Relaxed surfaces of Mn23B6 (Fm-3m)

Miller indices refer to the conventional cell with roughly a = 10.5 Å. A slab's termination, or an adsorbate's site, needn't be the most stable one. Unless it was free, the lattice is the bulk crystal's, which may come from another functional.

A (111) slab with C added as an adsorbate (12 B, 1 C and 46 Mn atoms, net moment 15.3 μB), relaxed in RPBE with the first 39 atoms held:
59
Lattice="7.5411 0 0 3.7536 6.5629 0 0 0 25.1601" pbc="T T F"
Mn 5.754 3.31 5.794
Mn 9.34 3.328 5.803
Mn 7.588 6.445 5.756
Mn 1.293 0.701 6.168
Mn 6.163 0.794 6.226
Mn 3.772 4.957 6.19
B 7.57 2.361 6.549
B 5.875 5.345 6.487
B 9.284 5.37 6.555
Mn 3.75 2.153 6.851
Mn 7.548 4.359 7.287
Mn 6.256 2.278 8.219
Mn 6.352 6.523 8.229
Mn 7.533 0.016 8.258
Mn 8.811 2.274 8.289
Mn 5.069 4.323 8.255
Mn 9.986 4.29 8.263
Mn 8.71 6.512 8.285
Mn 3.747 2.173 9.104
Mn 7.554 4.369 9.786
B 5.441 1.228 9.938
B 2.062 1.197 9.966
B 3.752 4.099 9.977
Mn 5.04 5.792 10.335
Mn 7.527 1.464 10.352
Mn 9.994 5.8 10.365
Mn 3.762 0.099 10.584
Mn 1.956 3.216 10.59
Mn 5.575 3.228 10.603
Mn 1.939 1.125 12.071
Mn 5.558 1.135 12.057
Mn 3.754 4.254 12.065
Mn 7.527 2.843 12.274
Mn 6.218 5.129 12.289
Mn 8.813 5.118 12.285
B 3.763 0.248 12.675
B 2.078 3.142 12.692
B 5.427 3.139 12.726
Mn 3.743 6.521 12.845
Mn 3.757 2.169 13.521
Mn 6.208 6.552 14.346
Mn 5.102 0.035 14.398
Mn 6.292 2.094 14.405
Mn 4.916 4.344 14.416
Mn 7.538 4.334 14.363
Mn 2.602 4.384 14.355
Mn 1.316 2.067 14.457
Mn 3.745 6.509 15.353
Mn 3.756 2.293 15.828
B 5.509 5.544 16.093
B 9.573 5.511 16.134
B 7.545 1.858 16.212
Mn 7.536 5.878 16.381
Mn 6.183 3.545 16.491
Mn 8.81 3.554 16.467
Mn 3.78 4.481 16.805
Mn 1.855 0.95 16.873
Mn 5.686 0.976 16.873
C 3.768 0.957 17.247

A (111) slab with C added as an adsorbate (12 B, 1 C and 46 Mn atoms, net moment 14.8 μB), relaxed in RPBE with the first 39 atoms held:
59
Lattice="7.5411 0 0 3.7536 6.5629 0 0 0 25.1601" pbc="T T F"
Mn 1.798 0.966 5.784
Mn 5.755 1.012 5.786
Mn 3.794 4.444 5.835
Mn 8.845 3.545 6.207
Mn 6.196 3.555 6.174
Mn 7.544 5.862 6.213
B 7.552 1.895 6.499
B 9.6 5.511 6.495
B 5.493 5.549 6.56
Mn 3.742 2.137 6.816
Mn 3.743 6.506 7.315
Mn 5.1 0.043 8.249
Mn 1.279 2.089 8.233
Mn 4.921 4.338 8.228
Mn 2.436 0.017 8.312
Mn 6.283 2.085 8.272
Mn 2.586 4.392 8.298
Mn 7.528 4.359 8.282
Mn 3.747 2.168 9.107
Mn 3.743 6.521 9.815
B 5.427 3.139 9.934
B 3.763 0.248 9.985
B 2.078 3.142 9.968
Mn 7.527 2.843 10.386
Mn 6.218 5.129 10.371
Mn 8.813 5.118 10.375
Mn 1.939 1.125 10.589
Mn 5.558 1.135 10.603
Mn 3.754 4.254 10.596
Mn 3.762 0.099 12.076
Mn 1.956 3.216 12.07
Mn 5.575 3.228 12.057
Mn 7.527 1.464 12.309
Mn 5.04 5.792 12.325
Mn 9.994 5.8 12.295
B 2.062 1.197 12.694
B 5.441 1.228 12.722
B 3.752 4.099 12.683
Mn 7.554 4.369 12.874
Mn 3.769 2.177 13.514
Mn 8.805 2.24 14.361
Mn 6.266 2.284 14.413
Mn 2.45 4.25 14.429
Mn 5.069 4.311 14.4
Mn 6.359 6.523 14.416
Mn 8.727 6.511 14.389
Mn 11.289 6.555 14.407
Mn 7.545 4.365 15.376
Mn 3.915 2.233 15.769
B 7.573 2.343 16.097
B 5.856 5.348 16.157
B 9.237 5.339 16.179
Mn 6.146 0.781 16.443
Mn 1.251 0.673 16.536
Mn 3.758 4.949 16.531
Mn 9.37 3.236 16.826
Mn 5.799 3.327 16.848
Mn 7.511 6.515 16.855
C 2.776 1.591 17.192

A (111) slab with H added as an adsorbate (12 B, 1 H and 46 Mn atoms, net moment 17.1 μB), relaxed in RPBE with the first 39 atoms held:
59
Lattice="7.5411 0 0 3.7536 6.5629 0 0 0 25.1601" pbc="T T F"
Mn 1.798 0.966 5.784
Mn 5.755 1.012 5.786
Mn 3.794 4.444 5.835
Mn 8.845 3.545 6.207
Mn 6.196 3.555 6.174
Mn 7.544 5.862 6.213
B 7.552 1.895 6.499
B 9.6 5.511 6.495
B 5.493 5.549 6.56
Mn 3.742 2.137 6.816
Mn 3.743 6.506 7.315
Mn 5.1 0.043 8.249
Mn 1.279 2.089 8.233
Mn 4.921 4.338 8.228
Mn 2.436 0.017 8.312
Mn 6.283 2.085 8.272
Mn 2.586 4.392 8.298
Mn 7.528 4.359 8.282
Mn 3.747 2.168 9.107
Mn 3.743 6.521 9.815
B 5.427 3.139 9.934
B 3.763 0.248 9.985
B 2.078 3.142 9.968
Mn 7.527 2.843 10.386
Mn 6.218 5.129 10.371
Mn 8.813 5.118 10.375
Mn 1.939 1.125 10.589
Mn 5.558 1.135 10.603
Mn 3.754 4.254 10.596
Mn 3.762 0.099 12.076
Mn 1.956 3.216 12.07
Mn 5.575 3.228 12.057
Mn 7.527 1.464 12.309
Mn 5.04 5.792 12.325
Mn 9.994 5.8 12.295
B 2.062 1.197 12.694
B 5.441 1.228 12.722
B 3.752 4.099 12.683
Mn 7.554 4.369 12.874
Mn 3.761 2.174 13.496
Mn 0.011 0.018 14.397
Mn 6.256 2.279 14.433
Mn 8.813 2.275 14.363
Mn 5.071 4.316 14.397
Mn 9.986 4.295 14.401
Mn 6.361 6.522 14.417
Mn 8.715 6.509 14.379
Mn 7.55 4.36 15.371
Mn 3.75 2.163 15.787
B 7.571 2.36 16.102
B 9.274 5.363 16.134
B 5.867 5.35 16.154
Mn 6.178 0.793 16.4
Mn 3.78 4.963 16.445
Mn 1.304 0.714 16.485
Mn 9.328 3.317 16.842
Mn 5.765 3.317 16.864
Mn 7.574 6.439 16.883
H 2.717 1.596 17.312

A (111) slab with H added as an adsorbate (12 B, 1 H and 46 Mn atoms, net moment 17.3 μB), relaxed in RPBE with the first 39 atoms held:
59
Lattice="7.5411 0 0 3.7536 6.5629 0 0 0 25.1601" pbc="T T F"
Mn 5.754 3.31 5.794
Mn 9.34 3.328 5.803
Mn 7.588 6.445 5.756
Mn 1.293 0.701 6.168
Mn 6.163 0.794 6.226
Mn 3.772 4.957 6.19
B 7.57 2.361 6.549
B 5.875 5.345 6.487
B 9.284 5.37 6.555
Mn 3.75 2.153 6.851
Mn 7.548 4.359 7.287
Mn 6.256 2.278 8.219
Mn 6.352 6.523 8.229
Mn 7.533 0.016 8.258
Mn 8.811 2.274 8.289
Mn 5.069 4.323 8.255
Mn 9.986 4.29 8.263
Mn 8.71 6.512 8.285
Mn 3.747 2.173 9.104
Mn 7.554 4.369 9.786
B 5.441 1.228 9.938
B 2.062 1.197 9.966
B 3.752 4.099 9.977
Mn 5.04 5.792 10.335
Mn 7.527 1.464 10.352
Mn 9.994 5.8 10.365
Mn 3.762 0.099 10.584
Mn 1.956 3.216 10.59
Mn 5.575 3.228 10.603
Mn 1.939 1.125 12.071
Mn 5.558 1.135 12.057
Mn 3.754 4.254 12.065
Mn 7.527 2.843 12.274
Mn 6.218 5.129 12.289
Mn 8.813 5.118 12.285
B 3.763 0.248 12.675
B 2.078 3.142 12.692
B 5.427 3.139 12.726
Mn 3.743 6.521 12.845
Mn 3.756 2.164 13.501
Mn 2.461 0.009 14.358
Mn 5.097 0.047 14.406
Mn 1.288 2.071 14.42
Mn 6.282 2.086 14.379
Mn 4.925 4.344 14.437
Mn 7.537 4.35 14.372
Mn 2.591 4.379 14.366
Mn 3.746 6.506 15.342
Mn 3.726 2.132 15.809
B 7.547 1.904 16.139
B 5.49 5.55 16.089
B 9.593 5.508 16.139
Mn 6.192 3.556 16.471
Mn 8.813 3.569 16.463
Mn 7.539 5.811 16.472
Mn 3.788 4.433 16.825
Mn 1.793 0.97 16.874
Mn 5.745 1.016 16.852
H 7.562 4.341 17.518

A (111) slab (12 B and 46 Mn atoms, net moment 17.2 μB), relaxed in RPBE with the first 29 atoms held:
58
Lattice="7.5411 0 0 3.7536 6.5629 0 0 0 25.1601" pbc="T T F"
Mn 1.798 0.966 5.784
Mn 5.755 1.012 5.786
Mn 3.794 4.444 5.835
Mn 8.845 3.545 6.207
Mn 6.196 3.555 6.174
Mn 7.544 5.862 6.213
B 7.552 1.895 6.499
B 9.6 5.511 6.495
B 5.493 5.549 6.56
Mn 3.742 2.137 6.816
Mn 3.743 6.506 7.315
Mn 5.1 0.043 8.249
Mn 1.279 2.089 8.233
Mn 4.921 4.338 8.228
Mn 2.436 0.017 8.312
Mn 6.283 2.085 8.272
Mn 2.586 4.392 8.298
Mn 7.528 4.359 8.282
Mn 3.747 2.168 9.107
Mn 3.743 6.521 9.815
B 5.427 3.139 9.934
B 3.763 0.248 9.985
B 2.078 3.142 9.968
Mn 7.527 2.843 10.386
Mn 6.218 5.129 10.371
Mn 8.813 5.118 10.375
Mn 1.939 1.125 10.589
Mn 5.558 1.135 10.603
Mn 3.754 4.254 10.596
Mn 3.764 0.082 12.064
Mn 1.964 3.216 12.067
Mn 5.572 3.236 12.05
Mn 7.516 1.463 12.325
Mn 5.047 5.802 12.323
Mn 9.989 5.794 12.301
B 2.064 1.179 12.711
B 5.456 1.221 12.718
B 3.769 4.146 12.731
Mn 7.529 4.359 12.953
Mn 3.766 2.175 13.481
Mn 7.541 0.003 14.396
Mn 6.266 2.271 14.446
Mn 8.816 2.272 14.375
Mn 5.084 4.321 14.418
Mn 9.988 4.284 14.409
Mn 6.359 6.524 14.439
Mn 8.712 6.511 14.377
Mn 7.552 4.357 15.403
Mn 3.758 2.155 15.763
B 7.575 2.366 16.126
B 9.284 5.368 16.12
B 5.883 5.347 16.188
Mn 6.17 0.79 16.421
Mn 1.292 0.7 16.484
Mn 3.775 4.958 16.471
Mn 5.743 3.3 16.873
Mn 9.364 3.316 16.862
Mn 7.593 6.466 16.906

A (111) slab with N added as an adsorbate (12 B, 46 Mn and 1 N atoms, net moment 17.9 μB), relaxed in RPBE with the first 29 atoms held:
59
Lattice="7.5411 0 0 3.7536 6.5629 0 0 0 25.1601" pbc="T T F"
Mn 5.754 3.31 5.794
Mn 9.34 3.328 5.803
Mn 7.588 6.445 5.756
Mn 1.293 0.701 6.168
Mn 6.163 0.794 6.226
Mn 3.772 4.957 6.19
B 7.57 2.361 6.549
B 5.875 5.345 6.487
B 9.284 5.37 6.555
Mn 3.75 2.153 6.851
Mn 7.548 4.359 7.287
Mn 6.256 2.278 8.219
Mn 6.352 6.523 8.229
Mn 7.533 0.016 8.258
Mn 8.811 2.274 8.289
Mn 5.069 4.323 8.255
Mn 9.986 4.29 8.263
Mn 8.71 6.512 8.285
Mn 3.747 2.173 9.104
Mn 7.554 4.369 9.786
B 5.441 1.228 9.938
B 2.062 1.197 9.966
B 3.752 4.099 9.977
Mn 5.04 5.792 10.335
Mn 7.527 1.464 10.352
Mn 9.994 5.8 10.365
Mn 3.762 0.099 10.584
Mn 1.956 3.216 10.59
Mn 5.575 3.228 10.603
Mn 5.572 1.142 12.042
Mn 1.944 1.142 12.051
Mn 3.755 4.246 12.072
Mn 7.535 2.845 12.296
Mn 6.233 5.117 12.279
Mn 8.783 5.119 12.299
B 3.774 0.262 12.672
B 5.462 3.146 12.738
B 2.044 3.156 12.718
Mn 3.747 6.547 12.891
Mn 3.753 2.183 13.522
Mn 6.201 6.546 14.338
Mn 5.096 0.028 14.397
Mn 6.284 2.102 14.423
Mn 4.91 4.342 14.417
Mn 7.529 4.331 14.374
Mn 2.599 4.386 14.367
Mn 1.294 2.07 14.471
Mn 3.744 6.528 15.381
Mn 3.761 2.278 15.872
B 5.509 5.55 16.087
B 9.575 5.515 16.146
B 7.544 1.862 16.249
Mn 7.541 5.898 16.39
Mn 6.194 3.563 16.491
Mn 8.799 3.57 16.473
Mn 3.785 4.485 16.798
Mn 1.862 0.949 16.898
Mn 5.685 0.978 16.904
N 3.772 0.96 17.251

A (111) slab with O added as an adsorbate (12 B, 46 Mn and 1 O atoms, net moment 16 μB), relaxed in RPBE with the first 29 atoms held:
59
Lattice="7.5411 0 0 3.7536 6.5629 0 0 0 25.1601" pbc="T T F"
Mn 1.798 0.966 5.784
Mn 5.755 1.012 5.786
Mn 3.794 4.444 5.835
Mn 8.845 3.545 6.207
Mn 6.196 3.555 6.174
Mn 7.544 5.862 6.213
B 7.552 1.895 6.499
B 9.6 5.511 6.495
B 5.493 5.549 6.56
Mn 3.742 2.137 6.816
Mn 3.743 6.506 7.315
Mn 5.1 0.043 8.249
Mn 1.279 2.089 8.233
Mn 4.921 4.338 8.228
Mn 2.436 0.017 8.312
Mn 6.283 2.085 8.272
Mn 2.586 4.392 8.298
Mn 7.528 4.359 8.282
Mn 3.747 2.168 9.107
Mn 3.743 6.521 9.815
B 5.427 3.139 9.934
B 3.763 0.248 9.985
B 2.078 3.142 9.968
Mn 7.527 2.843 10.386
Mn 6.218 5.129 10.371
Mn 8.813 5.118 10.375
Mn 1.939 1.125 10.589
Mn 5.558 1.135 10.603
Mn 3.754 4.254 10.596
Mn 5.57 3.236 12.05
Mn 3.766 0.08 12.065
Mn 1.967 3.221 12.067
Mn 7.514 1.458 12.322
Mn 5.048 5.804 12.316
Mn 9.986 5.79 12.303
B 2.069 1.188 12.696
B 5.456 1.215 12.72
B 3.767 4.148 12.733
Mn 7.535 4.353 12.951
Mn 3.773 2.18 13.483
Mn 6.258 2.27 14.441
Mn 8.803 2.259 14.365
Mn 2.456 4.283 14.437
Mn 5.081 4.301 14.413
Mn 6.359 6.515 14.411
Mn 8.727 6.516 14.398
Mn 3.762 6.557 14.383
Mn 7.559 4.368 15.432
Mn 3.828 2.209 15.826
B 7.569 2.367 16.108
B 5.859 5.343 16.161
B 9.246 5.346 16.194
Mn 6.201 0.772 16.436
Mn 1.261 0.688 16.516
Mn 3.77 4.976 16.465
Mn 5.774 3.321 16.879
Mn 9.35 3.267 16.887
Mn 7.53 6.484 16.911
O 2.751 1.573 17.398

A (111) slab with O added as an adsorbate (12 B, 46 Mn and 1 O atoms, net moment 18.8 μB), relaxed in RPBE with the first 29 atoms held:
59
Lattice="7.5411 0 0 3.7536 6.5629 0 0 0 25.1601" pbc="T T F"
Mn 5.754 3.31 5.794
Mn 9.34 3.328 5.803
Mn 7.588 6.445 5.756
Mn 1.293 0.701 6.168
Mn 6.163 0.794 6.226
Mn 3.772 4.957 6.19
B 7.57 2.361 6.549
B 5.875 5.345 6.487
B 9.284 5.37 6.555
Mn 3.75 2.153 6.851
Mn 7.548 4.359 7.287
Mn 6.256 2.278 8.219
Mn 6.352 6.523 8.229
Mn 7.533 0.016 8.258
Mn 8.811 2.274 8.289
Mn 5.069 4.323 8.255
Mn 9.986 4.29 8.263
Mn 8.71 6.512 8.285
Mn 3.747 2.173 9.104
Mn 7.554 4.369 9.786
B 5.441 1.228 9.938
B 2.062 1.197 9.966
B 3.752 4.099 9.977
Mn 5.04 5.792 10.335
Mn 7.527 1.464 10.352
Mn 9.994 5.8 10.365
Mn 3.762 0.099 10.584
Mn 1.956 3.216 10.59
Mn 5.575 3.228 10.603
Mn 5.571 1.141 12.042
Mn 1.946 1.142 12.054
Mn 3.755 4.249 12.07
Mn 7.533 2.854 12.297
Mn 6.228 5.115 12.286
Mn 8.79 5.124 12.302
B 3.771 0.257 12.673
B 5.46 3.145 12.734
B 2.041 3.161 12.715
Mn 3.75 6.543 12.892
Mn 3.751 2.188 13.511
Mn 6.203 6.55 14.345
Mn 5.093 0.042 14.391
Mn 6.283 2.108 14.413
Mn 4.92 4.345 14.418
Mn 7.553 4.345 14.382
Mn 2.605 4.386 14.37
Mn 1.285 2.076 14.459
Mn 3.743 6.534 15.377
Mn 3.75 2.263 15.875
B 9.566 5.499 16.136
B 5.487 5.552 16.088
B 7.537 1.87 16.236
Mn 6.193 3.572 16.453
Mn 8.798 3.56 16.472
Mn 7.525 5.857 16.455
Mn 3.783 4.501 16.819
Mn 1.828 0.95 16.888
Mn 5.708 0.972 16.878
O 3.764 0.976 17.388

A (111) slab with OH added as an adsorbate (12 B, 1 H, 46 Mn and 1 O atoms, net moment 14 μB), relaxed in RPBE with the first 39 atoms held:
60
Lattice="7.5411 0 0 3.7536 6.5629 0 0 0 25.1601" pbc="T T F"
Mn 1.798 0.966 5.784
Mn 5.755 1.012 5.786
Mn 3.794 4.444 5.835
Mn 8.845 3.545 6.207
Mn 6.196 3.555 6.174
Mn 7.544 5.862 6.213
B 7.552 1.895 6.499
B 9.6 5.511 6.495
B 5.493 5.549 6.56
Mn 3.742 2.137 6.816
Mn 3.743 6.506 7.315
Mn 5.1 0.043 8.249
Mn 1.279 2.089 8.233
Mn 4.921 4.338 8.228
Mn 2.436 0.017 8.312
Mn 6.283 2.085 8.272
Mn 2.586 4.392 8.298
Mn 7.528 4.359 8.282
Mn 3.747 2.168 9.107
Mn 3.743 6.521 9.815
B 5.427 3.139 9.934
B 3.763 0.248 9.985
B 2.078 3.142 9.968
Mn 7.527 2.843 10.386
Mn 6.218 5.129 10.371
Mn 8.813 5.118 10.375
Mn 1.939 1.125 10.589
Mn 5.558 1.135 10.603
Mn 3.754 4.254 10.596
Mn 3.762 0.099 12.076
Mn 1.956 3.216 12.07
Mn 5.575 3.228 12.057
Mn 7.527 1.464 12.309
Mn 5.04 5.792 12.325
Mn 9.994 5.8 12.295
B 2.062 1.197 12.694
B 5.441 1.228 12.722
B 3.752 4.099 12.683
Mn 7.554 4.369 12.874
Mn 3.751 2.169 13.495
Mn 6.219 2.284 14.43
Mn 8.821 2.251 14.359
Mn 2.449 4.268 14.357
Mn 5.057 4.342 14.39
Mn 6.338 6.524 14.429
Mn 8.687 6.545 14.385
Mn 7.469 0.018 14.543
Mn 7.571 4.339 15.323
Mn 3.671 2.113 15.791
B 9.367 5.396 15.998
B 7.572 2.286 16.063
B 5.912 5.345 16.154
Mn 3.818 4.877 16.537
Mn 1.339 0.69 16.551
Mn 6.187 0.772 16.837
Mn 5.781 3.303 16.777
Mn 9.299 3.357 16.802
Mn 7.64 6.34 16.955
O 4.984 0.547 18.437
H 9.079 6.418 19.031

A (111) slab with OH added as an adsorbate (12 B, 1 H, 46 Mn and 1 O atoms, net moment 17.2 μB), relaxed in RPBE with the first 39 atoms held:
60
Lattice="7.5411 0 0 3.7536 6.5629 0 0 0 25.1601" pbc="T T F"
Mn 1.798 0.966 5.784
Mn 5.755 1.012 5.786
Mn 3.794 4.444 5.835
Mn 8.845 3.545 6.207
Mn 6.196 3.555 6.174
Mn 7.544 5.862 6.213
B 7.552 1.895 6.499
B 9.6 5.511 6.495
B 5.493 5.549 6.56
Mn 3.742 2.137 6.816
Mn 3.743 6.506 7.315
Mn 5.1 0.043 8.249
Mn 1.279 2.089 8.233
Mn 4.921 4.338 8.228
Mn 2.436 0.017 8.312
Mn 6.283 2.085 8.272
Mn 2.586 4.392 8.298
Mn 7.528 4.359 8.282
Mn 3.747 2.168 9.107
Mn 3.743 6.521 9.815
B 5.427 3.139 9.934
B 3.763 0.248 9.985
B 2.078 3.142 9.968
Mn 7.527 2.843 10.386
Mn 6.218 5.129 10.371
Mn 8.813 5.118 10.375
Mn 1.939 1.125 10.589
Mn 5.558 1.135 10.603
Mn 3.754 4.254 10.596
Mn 3.762 0.099 12.076
Mn 1.956 3.216 12.07
Mn 5.575 3.228 12.057
Mn 7.527 1.464 12.309
Mn 5.04 5.792 12.325
Mn 9.994 5.8 12.295
B 2.062 1.197 12.694
B 5.441 1.228 12.722
B 3.752 4.099 12.683
Mn 7.554 4.369 12.874
Mn 3.754 2.175 13.474
Mn 7.518 0.014 14.425
Mn 8.809 2.281 14.36
Mn 5.061 4.329 14.426
Mn 9.984 4.296 14.374
Mn 8.715 6.523 14.379
Mn 6.251 2.259 14.46
Mn 6.348 6.52 14.45
Mn 7.552 4.364 15.403
Mn 3.682 2.196 15.721
B 7.584 2.367 16.107
B 9.3 5.398 16.068
B 5.926 5.329 16.261
Mn 1.316 0.699 16.481
Mn 6.259 0.767 16.475
Mn 3.785 4.966 16.461
Mn 9.35 3.36 16.82
Mn 5.748 3.259 16.936
Mn 7.648 6.496 16.965
O 5.122 1.39 18.015
H 5.499 1.157 18.885

A (111) slab with OH added as an adsorbate (12 B, 1 H, 46 Mn and 1 O atoms, net moment 17 μB), relaxed in RPBE with the first 39 atoms held:
60
Lattice="7.5411 0 0 3.7536 6.5629 0 0 0 25.1601" pbc="T T F"
Mn 5.754 3.31 5.794
Mn 9.34 3.328 5.803
Mn 7.588 6.445 5.756
Mn 1.293 0.701 6.168
Mn 6.163 0.794 6.226
Mn 3.772 4.957 6.19
B 7.57 2.361 6.549
B 5.875 5.345 6.487
B 9.284 5.37 6.555
Mn 3.75 2.153 6.851
Mn 7.548 4.359 7.287
Mn 6.256 2.278 8.219
Mn 6.352 6.523 8.229
Mn 7.533 0.016 8.258
Mn 8.811 2.274 8.289
Mn 5.069 4.323 8.255
Mn 9.986 4.29 8.263
Mn 8.71 6.512 8.285
Mn 3.747 2.173 9.104
Mn 7.554 4.369 9.786
B 5.441 1.228 9.938
B 2.062 1.197 9.966
B 3.752 4.099 9.977
Mn 5.04 5.792 10.335
Mn 7.527 1.464 10.352
Mn 9.994 5.8 10.365
Mn 3.762 0.099 10.584
Mn 1.956 3.216 10.59
Mn 5.575 3.228 10.603
Mn 1.939 1.125 12.071
Mn 5.558 1.135 12.057
Mn 3.754 4.254 12.065
Mn 7.527 2.843 12.274
Mn 6.218 5.129 12.289
Mn 8.813 5.118 12.285
B 3.763 0.248 12.675
B 2.078 3.142 12.692
B 5.427 3.139 12.726
Mn 3.743 6.521 12.845
Mn 3.741 2.155 13.499
Mn 2.442 0.026 14.325
Mn 1.261 2.116 14.331
Mn 5.092 0.026 14.408
Mn 6.235 2.089 14.407
Mn 4.888 4.306 14.442
Mn 2.532 4.362 14.372
Mn 7.452 4.332 14.503
Mn 3.764 6.502 15.285
Mn 3.675 2.107 15.804
B 7.581 1.939 16.024
B 5.542 5.501 16.051
B 9.608 5.544 16.153
Mn 8.875 3.555 16.469
Mn 7.568 5.906 16.517
Mn 6.209 3.531 16.714
Mn 1.742 0.944 16.805
Mn 3.791 4.476 16.767
Mn 5.864 1.025 16.928
O 5.736 2.445 18.351
H 6.495 2.427 18.961

A (111) slab with C added as an adsorbate (12 B, 1 C and 46 Mn atoms, net moment 17.6 μB), relaxed in RPBE with the first 29 atoms held:
59
Lattice="7.5411 0 0 3.7536 6.5629 0 0 0 25.1601" pbc="T T F"
Mn 5.754 3.31 5.794
Mn 9.34 3.328 5.803
Mn 7.588 6.445 5.756
Mn 1.293 0.701 6.168
Mn 6.163 0.794 6.226
Mn 3.772 4.957 6.19
B 7.57 2.361 6.549
B 5.875 5.345 6.487
B 9.284 5.37 6.555
Mn 3.75 2.153 6.851
Mn 7.548 4.359 7.287
Mn 6.256 2.278 8.219
Mn 6.352 6.523 8.229
Mn 7.533 0.016 8.258
Mn 8.811 2.274 8.289
Mn 5.069 4.323 8.255
Mn 9.986 4.29 8.263
Mn 8.71 6.512 8.285
Mn 3.747 2.173 9.104
Mn 7.554 4.369 9.786
B 5.441 1.228 9.938
B 2.062 1.197 9.966
B 3.752 4.099 9.977
Mn 5.04 5.792 10.335
Mn 7.527 1.464 10.352
Mn 9.994 5.8 10.365
Mn 3.762 0.099 10.584
Mn 1.956 3.216 10.59
Mn 5.575 3.228 10.603
Mn 1.945 1.144 12.05
Mn 5.571 1.143 12.042
Mn 3.753 4.247 12.073
Mn 7.532 2.847 12.298
Mn 6.227 5.121 12.28
Mn 8.785 5.122 12.299
B 3.772 0.26 12.677
B 5.464 3.148 12.743
B 2.04 3.158 12.72
Mn 3.749 6.547 12.895
Mn 3.752 2.186 13.522
Mn 6.203 6.556 14.348
Mn 5.088 0.035 14.404
Mn 6.283 2.1 14.426
Mn 7.531 4.324 14.358
Mn 2.593 4.387 14.372
Mn 4.909 4.358 14.415
Mn 1.304 2.067 14.471
Mn 3.738 6.52 15.366
Mn 3.749 2.303 15.833
B 9.569 5.527 16.148
B 5.504 5.558 16.102
B 7.541 1.868 16.231
Mn 7.529 5.893 16.383
Mn 6.179 3.558 16.491
Mn 8.798 3.573 16.486
Mn 3.779 4.49 16.811
Mn 1.852 0.961 16.885
Mn 5.674 0.994 16.868
C 3.764 0.968 17.26

A (111) slab with C added as an adsorbate (12 B, 1 C and 46 Mn atoms, net moment 15.2 μB), relaxed in RPBE with the first 29 atoms held:
59
Lattice="7.5411 0 0 3.7536 6.5629 0 0 0 25.1601" pbc="T T F"
Mn 1.798 0.966 5.784
Mn 5.755 1.012 5.786
Mn 3.794 4.444 5.835
Mn 8.845 3.545 6.207
Mn 6.196 3.555 6.174
Mn 7.544 5.862 6.213
B 7.552 1.895 6.499
B 9.6 5.511 6.495
B 5.493 5.549 6.56
Mn 3.742 2.137 6.816
Mn 3.743 6.506 7.315
Mn 5.1 0.043 8.249
Mn 1.279 2.089 8.233
Mn 4.921 4.338 8.228
Mn 2.436 0.017 8.312
Mn 6.283 2.085 8.272
Mn 2.586 4.392 8.298
Mn 7.528 4.359 8.282
Mn 3.747 2.168 9.107
Mn 3.743 6.521 9.815
B 5.427 3.139 9.934
B 3.763 0.248 9.985
B 2.078 3.142 9.968
Mn 7.527 2.843 10.386
Mn 6.218 5.129 10.371
Mn 8.813 5.118 10.375
Mn 1.939 1.125 10.589
Mn 5.558 1.135 10.603
Mn 3.754 4.254 10.596
Mn 5.566 3.237 12.05
Mn 3.765 0.084 12.065
Mn 1.965 3.219 12.068
Mn 7.516 1.457 12.318
Mn 5.044 5.807 12.317
Mn 9.989 5.796 12.293
B 2.078 1.188 12.698
B 5.454 1.218 12.719
B 3.765 4.146 12.735
Mn 7.537 4.355 12.934
Mn 3.778 2.183 13.51
Mn 8.807 2.242 14.366
Mn 6.273 2.279 14.42
Mn 2.442 4.255 14.44
Mn 5.084 4.311 14.417
Mn 3.753 6.545 14.391
Mn 6.363 6.527 14.425
Mn 8.73 6.51 14.393
Mn 7.544 4.36 15.393
Mn 3.911 2.239 15.764
B 7.576 2.343 16.105
B 5.861 5.35 16.171
B 9.234 5.339 16.188
Mn 6.159 0.772 16.434
Mn 1.258 0.675 16.524
Mn 3.757 4.946 16.499
Mn 9.375 3.241 16.837
Mn 5.795 3.32 16.864
Mn 7.516 6.521 16.862
C 2.778 1.592 17.194
